Relaxed structures from a DFT study of interstitial Al at the Si core of the basal 90° Shockley partial in SiC (P63mc)

They can include metastable forms and reference structures, such as a clean host or a free molecule. Learned potentials proposed many of the starting structures, and made any amorphous part.

The defect in the dipole's cell (AlC448Si448, charge +2, net moment 1 μB), relaxed in r2SCAN:
897
Lattice="19.5527 -20.1928 -1.5565 17.7566 20.1928 1.5522 0 0 12.3107" pbc="T T T"
C 8.891 -5.506 -0.065
C 17.583 -17.968 -0.018
Si 19.38 -17.341 -0.012
C 19.455 -15.451 -0.014
Si 15.939 -14.798 -0.015
Si 21.246 -14.824 -0.014
C 15.966 -12.911 -0.015
C 21.282 -12.922 -0.015
Si 14.203 -12.277 -0.015
Si 19.511 -12.29 -0.014
Si 24.852 -12.31 -0.021
C 14.201 -10.407 -0.015
C 19.517 -10.399 -0.013
C 24.864 -10.395 -0.015
Si 12.426 -9.792 -0.016
Si 17.738 -9.768 -0.013
Si 23.079 -9.76 -0.013
Si 28.434 -9.764 -0.016
C 12.408 -7.92 -0.021
C 17.714 -7.877 -0.012
C 23.069 -7.848 -0.01
C 28.448 -7.826 -0.008
Si 8.883 -7.353 -0.037
Si 14.166 -7.285 -0.014
Si 19.481 -7.245 -0.01
Si 24.848 -7.207 -0.008
Si 30.25 -7.226 -0.01
C 14.125 -5.409 -0.01
C 19.425 -5.354 -0.007
C 24.811 -5.292 -0.002
C 30.292 -5.309 -0.007
Si 10.644 -4.888 -0.021
Si 5.416 -4.813 -0.023
Si 15.866 -4.751 -0.007
Si 21.184 -4.71 -0.006
Si 32.138 -4.741 -0.001
Si 26.592 -4.638 0.035
C 10.653 -3.057 -0.011
C 5.5 -2.927 -0.021
C 15.765 -2.86 0.001
C 21.062 -2.811 -0.006
C 32.337 -2.832 0.022
Si 13.98 -2.255 0.002
Si 30.615 -2.278 0.049
Si 3.803 -2.238 0.009
Si 19.24 -2.198 -0.004
C 13.777 -0.368 0.026
C 19.036 -0.312 -0.001
C 36.026 -0.307 -0.009
Si 24.524 -2.115 0.054
C 4.062 -0.345 0.069
Si 5.939 0.244 0.121
Si 11.985 0.228 0.069
C 26.418 -2.703 0.161
Si 27.081 0.601 0.416
Si 9.404 0.204 1.199
C 8.076 -3.029 1.361
Si 25.007 0.547 1.426
C 8.965 2.096 1.411
C 20.236 -17.981 1.529
C 22.12 -15.466 1.527
C 16.804 -15.437 1.522
Si 23.922 -14.85 1.52
Si 18.586 -14.809 1.524
C 13.322 -12.89 1.524
C 18.62 -12.915 1.524
C 23.952 -12.937 1.52
Si 16.855 -12.284 1.524
Si 22.177 -12.297 1.524
C 11.546 -10.414 1.524
C 16.856 -10.403 1.524
C 22.188 -10.395 1.526
C 27.539 -10.406 1.522
Si 9.771 -9.807 1.522
Si 15.081 -9.779 1.524
Si 20.404 -9.765 1.527
Si 25.759 -9.757 1.525
C 9.763 -7.945 1.509
C 15.058 -7.898 1.524
C 20.384 -7.865 1.529
C 25.76 -7.83 1.529
Si 11.527 -7.326 1.524
Si 16.817 -7.26 1.528
Si 22.157 -7.232 1.53
Si 27.548 -7.196 1.535
C 6.261 -5.457 1.514
C 11.507 -5.467 1.527
C 16.764 -5.375 1.531
C 22.103 -5.335 1.533
C 27.554 -5.262 1.546
Si 8.033 -4.877 1.455
Si 13.237 -4.789 1.528
Si 18.514 -4.729 1.533
Si 23.869 -4.685 1.54
Si 29.393 -4.689 1.535
C 2.905 -2.873 1.54
C 13.163 -2.899 1.54
C 18.397 -2.835 1.536
C 29.479 -2.78 1.521
Si 6.38 -2.358 1.524
Si 11.393 -2.311 1.524
Si 16.595 -2.218 1.542
Si 21.887 -2.175 1.549
C 1.356 -0.318 1.548
C 21.662 -0.291 1.539
C 33.375 -0.292 1.497
Si 19.862 0.332 1.545
Si 35.188 0.337 1.521
Si 29.933 0.394 1.533
C 3.357 2.195 1.548
C 14.373 2.177 1.549
C 19.707 2.222 1.544
C 30.078 2.274 1.543
Si 5.186 2.798 1.542
Si 10.748 2.757 1.514
Si 16.141 2.822 1.546
Si 21.444 2.873 1.544
Si 31.861 2.891 1.539
C 5.249 4.699 1.534
C 10.684 4.66 1.53
C 16.061 4.712 1.542
C 21.385 4.753 1.546
C 31.917 4.77 1.536
Si 7.057 5.308 1.507
Si 12.465 5.314 1.539
Si 17.829 5.356 1.543
Si 28.419 5.462 1.545
C 7.076 7.232 1.526
C 12.442 7.226 1.54
C 17.795 7.25 1.543
C 23.113 7.287 1.547
C 28.422 7.319 1.539
Si 10.653 7.851 1.537
Si 16.01 7.867 1.543
Si 21.335 7.891 1.544
Si 26.646 7.919 1.546
C 10.659 9.772 1.542
C 16.009 9.761 1.544
C 21.328 9.766 1.542
C 26.642 9.775 1.536
Si 14.233 10.393 1.544
Si 19.558 10.396 1.543
Si 24.866 10.385 1.539
C 24.867 12.25 1.533
C 14.26 12.302 1.548
C 19.576 12.285 1.544
Si 16.051 12.921 1.547
Si 21.352 12.898 1.541
C 21.397 14.779 1.542
Si 17.912 15.445 1.549
C 23.714 -2.786 1.568
Si 33.204 -2.191 1.562
Si 27.64 -2.121 1.615
C 11.152 -0.422 1.59
C 16.378 -0.332 1.559
Si 3.164 0.303 1.565
Si 14.557 0.284 1.583
C 24.889 2.397 1.551
Si 26.637 3.014 1.609
C 26.654 4.854 1.572
Si 23.131 5.415 1.554
C 16.113 14.818 1.551
C 18.032 17.343 1.555
Si 16.295 17.988 1.554
C 28.151 -0.256 1.683
C 6.75 -0.522 1.756
C 8.28 -0.527 2.47
Si 8.811 -2.358 2.904
Si 8.883 -7.34 3.043
C 8.88 -5.481 3.018
Si 10.618 -4.832 3.047
C 30.827 -0.261 3.002
C 24.387 -0.24 3.01
Si 32.577 0.358 3.047
Si 7.942 2.719 2.97
C 7.953 4.643 3.025
C 17.577 -17.968 3.06
Si 19.374 -17.341 3.065
C 19.452 -15.45 3.063
Si 15.949 -14.784 3.062
Si 21.243 -14.823 3.063
C 15.973 -12.903 3.064
C 21.28 -12.921 3.063
Si 14.206 -12.279 3.064
Si 19.51 -12.29 3.064
Si 24.854 -12.312 3.057
C 14.203 -10.409 3.064
C 19.516 -10.398 3.066
C 24.865 -10.397 3.063
Si 12.429 -9.796 3.062
Si 17.737 -9.77 3.065
Si 23.081 -9.759 3.065
Si 28.433 -9.764 3.065
C 12.415 -7.93 3.057
C 17.713 -7.878 3.067
C 23.072 -7.845 3.068
C 28.444 -7.829 3.074
Si 14.168 -7.286 3.061
Si 19.48 -7.246 3.068
Si 24.853 -7.204 3.069
Si 30.242 -7.219 3.079
C 14.127 -5.41 3.063
C 19.423 -5.356 3.072
C 24.825 -5.287 3.071
C 30.271 -5.295 3.088
Si 5.418 -4.818 3.063
Si 15.865 -4.749 3.07
Si 21.182 -4.713 3.074
Si 32.105 -4.713 3.078
Si 26.616 -4.633 3.082
C 5.507 -2.941 3.071
C 10.576 -2.938 3.054
C 15.76 -2.856 3.077
C 21.05 -2.819 3.082
C 32.203 -2.811 3.077
C 26.568 -2.694 3.086
Si 3.8 -2.248 3.079
Si 13.97 -2.249 3.084
Si 19.236 -2.201 3.08
Si 24.655 -2.124 3.053
Si 30.432 -2.126 3.081
C 13.69 -0.367 3.139
C 3.981 -0.35 3.107
C 19.026 -0.316 3.077
C 36.015 -0.305 3.072
Si 5.773 0.241 3.143
Si 0.521 0.321 3.091
Si 17.227 0.311 3.087
Si 22.518 0.364 3.057
C 6.071 2.132 3.065
C 11.656 2.119 3.085
C 17.058 2.204 3.083
C 22.338 2.249 3.083
C 32.709 2.247 3.068
C 27.516 2.367 3.138
Si 2.495 2.831 3.09
Si 13.444 2.781 3.089
Si 18.808 2.846 3.081
Si 24.048 2.939 3.107
Si 34.491 2.87 3.072
Si 29.27 2.996 3.086
C 13.372 4.68 3.08
C 18.732 4.731 3.081
C 24.02 4.804 3.101
C 29.295 4.842 3.075
Si 9.757 5.278 3.064
Si 15.15 5.334 3.082
Si 20.488 5.378 3.083
Si 31.067 5.433 3.077
Si 25.77 5.452 3.108
C 9.756 7.209 3.075
C 15.12 7.237 3.081
C 20.459 7.263 3.082
C 25.765 7.312 3.089
Si 7.977 7.862 3.069
Si 13.332 7.855 3.082
Si 18.679 7.878 3.081
Si 23.988 7.909 3.085
Si 29.308 7.919 3.079
C 13.335 9.763 3.084
C 18.673 9.764 3.081
C 23.982 9.771 3.079
Si 11.557 10.409 3.084
Si 16.901 10.394 3.083
Si 22.21 10.392 3.08
C 11.578 12.333 3.091
C 16.926 12.293 3.085
C 22.22 12.27 3.079
Si 13.382 12.93 3.092
Si 18.708 12.915 3.084
Si 23.993 12.869 3.072
C 13.44 14.83 3.1
C 18.766 14.805 3.087
Si 20.552 15.426 3.084
Si 15.254 15.454 3.095
C 15.388 17.355 3.106
Si 18.934 17.977 3.095
Si 11.813 0.219 3.186
Si 27.867 0.561 3.443
Si 8.342 0.214 4.291
C 8.063 -3.008 4.494
Si 29.973 0.532 4.459
C 8.795 2.082 4.501
C 20.236 -17.979 4.602
C 22.12 -15.464 4.601
C 16.803 -15.438 4.601
Si 18.586 -14.81 4.603
Si 23.921 -14.848 4.595
C 13.319 -12.895 4.603
C 18.62 -12.916 4.603
C 23.952 -12.937 4.596
Si 16.855 -12.283 4.603
Si 22.177 -12.296 4.601
C 11.547 -10.414 4.6
C 16.856 -10.402 4.604
C 22.188 -10.394 4.604
C 27.538 -10.407 4.6
Si 9.771 -9.808 4.596
Si 15.08 -9.777 4.602
Si 20.405 -9.763 4.604
Si 25.759 -9.756 4.603
C 9.764 -7.947 4.582
C 15.057 -7.895 4.602
C 20.388 -7.862 4.606
C 25.759 -7.828 4.609
Si 11.526 -7.324 4.587
Si 16.816 -7.26 4.605
Si 22.163 -7.226 4.607
Si 27.544 -7.185 4.615
C 6.262 -5.463 4.596
C 11.505 -5.461 4.58
C 16.762 -5.375 4.609
C 22.117 -5.325 4.61
C 27.535 -5.245 4.629
Si 8.024 -4.868 4.554
Si 13.244 -4.8 4.602
Si 18.512 -4.73 4.61
Si 23.892 -4.673 4.61
Si 29.344 -4.618 4.613
C 2.911 -2.867 4.62
C 13.177 -2.921 4.612
C 18.391 -2.837 4.615
C 23.797 -2.767 4.604
C 29.344 -2.636 4.608
Si 11.412 -2.365 4.625
Si 6.384 -2.299 4.607
Si 16.593 -2.219 4.617
Si 21.924 -2.174 4.606
Si 33.15 -2.183 4.61
C 1.374 -0.318 4.637
C 16.39 -0.333 4.624
C 21.674 -0.294 4.585
C 33.37 -0.288 4.597
Si 14.582 0.286 4.64
Si 19.868 0.329 4.604
Si 35.176 0.335 4.612
Si 25.098 0.391 4.603
C 3.372 2.189 4.631
C 14.388 2.179 4.622
C 19.707 2.22 4.618
C 24.947 2.285 4.632
C 30.135 2.379 4.611
Si 10.679 2.684 4.598
Si 5.207 2.783 4.625
Si 16.148 2.825 4.621
Si 21.444 2.87 4.619
Si 31.891 2.934 4.61
C 10.652 4.62 4.609
C 5.256 4.689 4.613
C 16.065 4.713 4.62
C 21.384 4.752 4.621
C 26.657 4.828 4.645
C 31.936 4.801 4.613
Si 7.064 5.295 4.586
Si 12.448 5.294 4.616
Si 17.831 5.357 4.62
Si 23.128 5.422 4.627
Si 28.42 5.447 4.625
C 7.079 7.224 4.604
C 12.433 7.214 4.618
C 17.796 7.25 4.62
C 23.11 7.292 4.623
C 28.422 7.31 4.619
Si 10.651 7.851 4.615
Si 16.011 7.867 4.62
Si 21.334 7.893 4.621
Si 26.648 7.916 4.624
C 10.657 9.771 4.62
C 16.01 9.761 4.621
C 21.328 9.767 4.619
C 26.642 9.772 4.614
Si 14.234 10.395 4.623
Si 19.558 10.395 4.62
Si 24.867 10.386 4.616
C 14.261 12.302 4.628
C 19.576 12.284 4.622
C 24.868 12.254 4.61
Si 16.052 12.921 4.626
Si 21.352 12.897 4.619
C 16.115 14.817 4.631
C 21.397 14.777 4.62
Si 17.912 15.446 4.629
C 18.033 17.345 4.637
Si 16.293 17.989 4.639
Si 27.38 -2.071 4.68
C 6.598 -0.402 4.685
Si 3.193 0.298 4.664
Si 26.656 2.972 4.672
C 11.021 -0.535 4.834
C 26.883 -0.237 4.792
C 9.482 -0.555 5.512
Si 8.976 -2.387 5.969
C 17.586 -17.967 6.134
Si 19.381 -17.341 6.141
C 19.456 -15.45 6.141
Si 15.941 -14.795 6.139
Si 21.247 -14.823 6.141
C 15.967 -12.909 6.141
C 21.282 -12.921 6.14
Si 14.204 -12.276 6.139
Si 19.511 -12.289 6.141
Si 24.852 -12.31 6.135
C 14.201 -10.406 6.14
C 19.517 -10.398 6.142
C 24.864 -10.396 6.141
Si 12.426 -9.792 6.139
Si 17.738 -9.768 6.142
Si 23.081 -9.757 6.143
Si 28.434 -9.764 6.141
C 12.408 -7.92 6.134
C 17.715 -7.876 6.144
C 23.072 -7.844 6.146
C 28.444 -7.829 6.149
Si 8.883 -7.353 6.119
Si 14.166 -7.285 6.141
Si 19.482 -7.245 6.145
Si 24.854 -7.201 6.148
Si 30.24 -7.213 6.141
C 8.891 -5.506 6.091
C 14.124 -5.409 6.145
C 19.426 -5.354 6.147
C 30.268 -5.289 6.139
Si 10.644 -4.888 6.135
Si 5.417 -4.813 6.133
Si 15.865 -4.751 6.148
Si 21.186 -4.71 6.146
Si 32.097 -4.7 6.145
C 10.653 -3.057 6.145
C 5.501 -2.927 6.135
C 21.06 -2.814 6.14
C 32.181 -2.788 6.139
Si 19.24 -2.2 6.148
Si 30.391 -2.119 6.129
C 24.218 -0.259 6.106
C 36.03 -0.307 6.139
C 30.646 -0.225 6.064
Si 22.467 0.354 6.13
Si 32.515 0.369 6.113
C 11.683 2.121 6.141
C 32.699 2.252 6.147
Si 7.953 2.723 6.089
C 7.956 4.646 6.124
Si 9.757 5.282 6.144
Si 7.977 7.862 6.146
C 24.825 -5.283 6.155
Si 26.616 -4.623 6.189
C 15.763 -2.86 6.156
Si 13.979 -2.256 6.158
Si 3.805 -2.239 6.164
Si 24.623 -2.115 6.168
C 13.776 -0.368 6.182
C 4.064 -0.345 6.224
C 19.037 -0.314 6.152
Si 11.984 0.228 6.225
Si 0.518 0.323 6.161
Si 17.222 0.311 6.165
C 6.101 2.142 6.181
C 17.055 2.203 6.162
C 22.334 2.247 6.153
C 27.508 2.348 6.224
Si 2.492 2.835 6.163
Si 13.457 2.793 6.152
Si 18.808 2.843 6.158
Si 24.049 2.94 6.153
Si 29.263 2.948 6.164
Si 34.489 2.868 6.151
C 13.377 4.687 6.155
C 18.732 4.729 6.159
C 24.02 4.804 6.157
C 29.289 4.814 6.162
Si 15.153 5.337 6.156
Si 20.488 5.376 6.159
Si 25.773 5.444 6.177
Si 31.061 5.424 6.153
C 9.757 7.211 6.152
C 15.121 7.238 6.158
C 20.459 7.262 6.159
C 25.766 7.307 6.165
Si 13.332 7.855 6.156
Si 18.679 7.878 6.159
Si 23.989 7.907 6.161
Si 29.308 7.92 6.155
C 13.334 9.761 6.159
C 18.674 9.763 6.16
C 23.984 9.77 6.155
Si 11.557 10.408 6.16
Si 16.901 10.394 6.161
Si 22.211 10.391 6.157
C 11.58 12.329 6.166
C 16.927 12.292 6.163
C 22.22 12.269 6.157
Si 13.379 12.938 6.166
Si 18.709 12.914 6.161
Si 23.994 12.866 6.151
C 13.43 14.841 6.169
C 18.768 14.804 6.164
Si 20.554 15.428 6.162
Si 15.244 15.458 6.167
C 15.354 17.359 6.168
Si 18.94 17.978 6.174
C 26.567 -2.683 6.254
Si 5.94 0.244 6.276
Si 27.154 0.537 6.519
Si 9.404 0.204 7.355
C 8.077 -3.029 7.517
Si 8.033 -4.877 7.611
C 33.392 -0.287 7.634
Si 25.052 0.541 7.559
C 8.965 2.096 7.567
C 20.237 -17.98 7.684
C 22.121 -15.465 7.682
C 16.807 -15.435 7.678
Si 23.922 -14.85 7.675
Si 18.589 -14.808 7.678
C 13.322 -12.886 7.68
C 18.621 -12.914 7.679
C 23.953 -12.937 7.676
Si 16.856 -12.282 7.678
Si 22.178 -12.296 7.679
C 11.546 -10.414 7.679
C 16.856 -10.402 7.68
C 22.188 -10.395 7.681
C 27.539 -10.405 7.679
Si 9.77 -9.807 7.676
Si 15.081 -9.778 7.68
Si 20.404 -9.765 7.682
Si 25.759 -9.756 7.68
C 9.763 -7.945 7.665
C 15.058 -7.897 7.679
C 20.385 -7.864 7.684
C 25.761 -7.828 7.687
Si 11.527 -7.326 7.679
Si 16.817 -7.26 7.683
Si 22.159 -7.231 7.685
Si 27.549 -7.192 7.693
C 6.261 -5.457 7.67
C 11.507 -5.466 7.683
C 16.764 -5.375 7.686
C 22.106 -5.333 7.687
C 27.557 -5.26 7.708
Si 13.237 -4.789 7.684
Si 18.514 -4.729 7.686
Si 23.874 -4.683 7.687
Si 29.396 -4.667 7.698
C 2.905 -2.873 7.693
C 13.163 -2.899 7.696
C 18.398 -2.835 7.689
C 23.727 -2.784 7.671
C 29.474 -2.76 7.716
Si 6.38 -2.358 7.68
Si 11.393 -2.312 7.68
Si 16.595 -2.218 7.696
Si 21.896 -2.175 7.679
Si 33.179 -2.184 7.659
C 11.152 -0.422 7.746
C 1.356 -0.318 7.701
C 16.378 -0.333 7.713
C 21.668 -0.292 7.682
Si 3.164 0.303 7.72
Si 14.557 0.284 7.738
Si 19.866 0.331 7.693
Si 35.192 0.336 7.667
Si 29.937 0.398 7.651
C 3.357 2.195 7.703
C 14.373 2.177 7.705
C 19.709 2.222 7.696
C 30.081 2.286 7.704
C 24.9 2.39 7.71
Si 5.186 2.798 7.697
Si 10.748 2.757 7.67
Si 16.141 2.822 7.7
Si 21.446 2.872 7.691
Si 31.865 2.897 7.687
Si 26.648 2.995 7.746
C 5.249 4.699 7.689
C 10.684 4.66 7.685
C 16.061 4.712 7.697
C 21.386 4.753 7.698
C 26.66 4.842 7.728
C 31.919 4.775 7.693
Si 7.057 5.308 7.662
Si 12.465 5.314 7.694
Si 17.828 5.356 7.697
Si 23.132 5.414 7.701
Si 28.419 5.463 7.694
C 7.076 7.232 7.682
C 12.441 7.225 7.696
C 17.795 7.25 7.698
C 23.113 7.287 7.699
C 28.422 7.32 7.694
Si 10.653 7.851 7.693
Si 16.01 7.867 7.698
Si 21.336 7.891 7.698
Si 26.646 7.919 7.7
C 10.658 9.771 7.697
C 16.009 9.761 7.699
C 21.329 9.765 7.696
C 26.642 9.775 7.691
Si 14.233 10.395 7.699
Si 19.559 10.395 7.698
Si 24.866 10.385 7.693
C 24.867 12.25 7.689
C 14.26 12.302 7.701
C 19.578 12.284 7.699
Si 16.051 12.921 7.7
Si 21.353 12.898 7.696
C 16.113 14.817 7.701
C 21.399 14.779 7.697
Si 17.911 15.445 7.702
C 18.03 17.342 7.705
Si 16.29 17.989 7.699
Si 27.666 -2.103 7.769
C 6.75 -0.522 7.911
C 28.157 -0.243 7.892
C 8.279 -0.527 8.626
Si 8.811 -2.358 9.06
C 30.865 -0.246 9.127
Si 7.942 2.719 9.125
C 17.581 -17.968 9.215
Si 19.378 -17.34 9.22
C 19.453 -15.45 9.219
Si 15.954 -14.78 9.217
Si 21.244 -14.822 9.219
C 15.974 -12.901 9.219
C 21.28 -12.921 9.218
Si 14.206 -12.277 9.22
Si 19.51 -12.289 9.219
Si 24.854 -12.312 9.213
C 14.203 -10.409 9.219
C 19.516 -10.398 9.221
C 24.866 -10.396 9.219
Si 12.429 -9.796 9.217
Si 17.737 -9.77 9.22
Si 23.081 -9.76 9.221
Si 28.434 -9.762 9.221
C 12.415 -7.93 9.213
C 17.713 -7.878 9.222
C 23.07 -7.847 9.224
C 28.447 -7.824 9.232
Si 8.882 -7.34 9.199
Si 14.168 -7.286 9.217
Si 19.48 -7.246 9.223
Si 24.85 -7.207 9.225
Si 30.248 -7.219 9.229
C 8.88 -5.481 9.174
C 14.128 -5.41 9.218
C 19.424 -5.355 9.226
C 24.818 -5.292 9.228
C 30.288 -5.303 9.235
Si 5.417 -4.818 9.218
Si 10.617 -4.832 9.203
Si 15.866 -4.749 9.225
Si 21.182 -4.712 9.225
Si 32.122 -4.714 9.222
Si 26.603 -4.639 9.231
C 5.505 -2.941 9.226
C 10.576 -2.938 9.21
C 15.761 -2.856 9.233
C 21.058 -2.817 9.224
C 32.282 -2.813 9.204
C 26.465 -2.7 9.174
Si 3.798 -2.248 9.233
Si 13.971 -2.249 9.24
Si 19.239 -2.2 9.229
Si 24.581 -2.115 9.169
Si 30.543 -2.147 9.203
C 19.028 -0.315 9.227
C 36.017 -0.305 9.223
C 24.371 -0.226 9.158
Si 0.523 0.321 9.244
Si 17.228 0.312 9.24
Si 22.506 0.372 9.2
Si 32.619 0.363 9.177
C 6.07 2.132 9.22
C 11.656 2.119 9.24
C 17.058 2.204 9.237
C 22.331 2.254 9.234
C 32.718 2.253 9.222
Si 2.495 2.832 9.245
Si 13.445 2.781 9.244
Si 18.807 2.846 9.233
Si 34.501 2.874 9.224
Si 24.037 2.954 9.246
Si 29.271 3.017 9.222
C 7.953 4.643 9.18
C 13.372 4.68 9.235
C 18.732 4.731 9.235
C 24.017 4.813 9.25
C 29.293 4.852 9.232
Si 9.757 5.278 9.22
Si 15.15 5.334 9.237
Si 20.488 5.378 9.236
Si 31.069 5.439 9.229
C 9.756 7.209 9.23
C 15.12 7.237 9.237
C 20.459 7.264 9.236
C 25.765 7.312 9.243
Si 7.977 7.862 9.225
Si 13.331 7.856 9.236
Si 18.679 7.878 9.236
Si 23.987 7.909 9.238
Si 29.307 7.92 9.234
C 13.334 9.763 9.238
C 18.673 9.764 9.236
C 23.982 9.771 9.233
Si 11.556 10.412 9.236
Si 16.901 10.395 9.237
Si 22.21 10.392 9.235
C 11.577 12.337 9.239
C 16.926 12.293 9.239
C 22.22 12.27 9.234
Si 13.378 12.939 9.237
Si 18.708 12.915 9.238
Si 23.993 12.869 9.227
C 13.432 14.842 9.235
C 18.766 14.805 9.24
Si 20.552 15.426 9.238
Si 15.247 15.458 9.237
C 15.373 17.358 9.23
Si 18.934 17.977 9.245
C 13.691 -0.367 9.295
C 3.98 -0.35 9.262
Si 5.772 0.241 9.299
Si 11.813 0.219 9.341
C 27.526 2.37 9.313
Si 25.769 5.453 9.257
Si 27.804 0.563 9.545
Si 8.341 0.213 10.447
Si 30.125 0.624 10.548
C 8.062 -3.008 10.65
C 9.764 -7.947 10.738
Si 11.526 -7.324 10.743
C 11.505 -5.461 10.736
Si 8.024 -4.868 10.71
Si 33.204 -2.193 10.75
C 21.665 -0.289 10.737
C 33.38 -0.293 10.749
C 8.795 2.082 10.657
Si 7.064 5.295 10.742
C 20.236 -17.979 10.759
C 22.12 -15.464 10.756
C 16.802 -15.441 10.757
Si 18.587 -14.811 10.759
Si 23.921 -14.849 10.75
C 13.318 -12.895 10.758
C 18.62 -12.917 10.759
C 23.952 -12.937 10.751
Si 16.855 -12.283 10.76
Si 22.177 -12.297 10.756
C 11.547 -10.414 10.756
C 16.856 -10.402 10.76
C 22.187 -10.396 10.759
C 27.539 -10.407 10.755
Si 9.771 -9.808 10.752
Si 15.081 -9.777 10.758
Si 20.404 -9.764 10.76
Si 25.761 -9.754 10.758
C 15.057 -7.895 10.758
C 20.385 -7.863 10.762
C 25.763 -7.821 10.764
Si 16.817 -7.259 10.76
Si 22.16 -7.229 10.763
Si 27.551 -7.173 10.77
C 6.261 -5.463 10.751
C 16.763 -5.374 10.764
C 22.11 -5.327 10.765
C 27.549 -5.205 10.785
Si 13.244 -4.8 10.757
Si 18.513 -4.729 10.765
Si 23.881 -4.68 10.764
Si 29.401 -4.623 10.77
C 2.907 -2.867 10.774
C 13.178 -2.92 10.767
C 18.397 -2.835 10.769
C 23.772 -2.765 10.758
C 29.729 -2.739 10.787
Si 11.413 -2.365 10.78
Si 6.383 -2.299 10.762
Si 16.596 -2.218 10.772
Si 21.904 -2.17 10.759
Si 26.81 -2.03 10.823
C 6.597 -0.402 10.841
C 1.371 -0.318 10.793
C 16.393 -0.332 10.779
Si 3.192 0.298 10.82
Si 14.583 0.286 10.795
Si 19.861 0.332 10.758
Si 35.191 0.336 10.766
Si 25 0.461 10.762
C 3.372 2.189 10.787
C 14.389 2.179 10.778
C 19.702 2.222 10.772
C 24.914 2.327 10.787
C 30.136 2.415 10.765
Si 10.679 2.684 10.753
Si 5.206 2.783 10.781
Si 16.149 2.825 10.776
Si 21.437 2.874 10.772
Si 26.639 2.988 10.831
Si 31.913 2.951 10.761
C 10.652 4.62 10.765
C 5.256 4.689 10.769
C 16.065 4.713 10.775
C 21.382 4.755 10.775
C 26.651 4.836 10.799
C 31.938 4.807 10.769
Si 12.448 5.294 10.771
Si 17.831 5.357 10.775
Si 23.125 5.427 10.78
Si 28.416 5.452 10.782
C 7.079 7.224 10.759
C 12.434 7.215 10.773
C 17.797 7.251 10.775
C 23.109 7.295 10.778
C 28.421 7.313 10.775
Si 10.651 7.852 10.769
Si 16.011 7.867 10.775
Si 21.333 7.894 10.776
Si 26.646 7.919 10.778
C 10.658 9.773 10.774
C 16.009 9.762 10.776
C 21.327 9.768 10.774
C 26.642 9.774 10.769
Si 14.234 10.396 10.775
Si 19.557 10.396 10.776
Si 24.866 10.387 10.771
C 14.26 12.304 10.776
C 19.575 12.285 10.777
C 24.868 12.254 10.766
Si 16.051 12.922 10.777
Si 21.351 12.897 10.774
C 16.113 14.819 10.777
C 21.396 14.778 10.775
Si 17.912 15.447 10.779
C 18.031 17.346 10.783
Si 16.291 17.989 10.775
C 11.021 -0.535 10.99
C 26.778 -0.151 10.95
Al 28.802 -1.071 11.381
C 9.482 -0.555 11.667
Si 8.976 -2.387 12.124
C 30.624 -0.28 12.219
Si 7.953 2.723 12.244
C 24.185 -0.249 12.272
Si 0.518 0.322 12.32
Si 17.221 0.311 12.322
Si 22.436 0.363 12.294
Si 32.554 0.364 12.27
C 6.101 2.142 12.337
C 11.683 2.121 12.296
C 17.055 2.203 12.318
C 32.695 2.243 12.301
C 22.32 2.254 12.31
Si 2.492 2.835 12.32
Si 13.457 2.794 12.308
Si 18.807 2.844 12.315
Si 34.494 2.866 12.308
Si 24.028 2.961 12.316
Si 29.251 2.954 12.335
C 7.957 4.647 12.28
C 13.377 4.687 12.31
C 18.732 4.73 12.315
C 24.013 4.817 12.317
C 29.286 4.814 12.318
Si 9.757 5.282 12.299
Si 15.154 5.337 12.312
Si 20.488 5.377 12.316
Si 31.06 5.426 12.312
Si 25.768 5.453 12.334
C 9.757 7.212 12.307
C 15.122 7.238 12.313
C 20.459 7.263 12.315
C 25.764 7.312 12.32
Si 7.977 7.862 12.301
Si 13.333 7.855 12.311
Si 18.679 7.878 12.315
Si 23.987 7.909 12.317
Si 29.307 7.921 12.312
C 13.336 9.761 12.313
C 18.673 9.764 12.315
C 23.982 9.771 12.311
Si 11.559 10.406 12.314
Si 16.9 10.395 12.315
Si 22.21 10.392 12.313
C 11.584 12.326 12.319
C 16.925 12.294 12.317
C 22.219 12.269 12.312
Si 13.383 12.931 12.317
Si 18.707 12.916 12.316
Si 23.993 12.866 12.307
C 13.444 14.835 12.318
C 18.765 14.806 12.318
Si 20.552 15.429 12.317
Si 15.256 15.454 12.319
C 15.388 17.355 12.319
Si 18.935 17.978 12.327
C 27.491 2.37 12.38
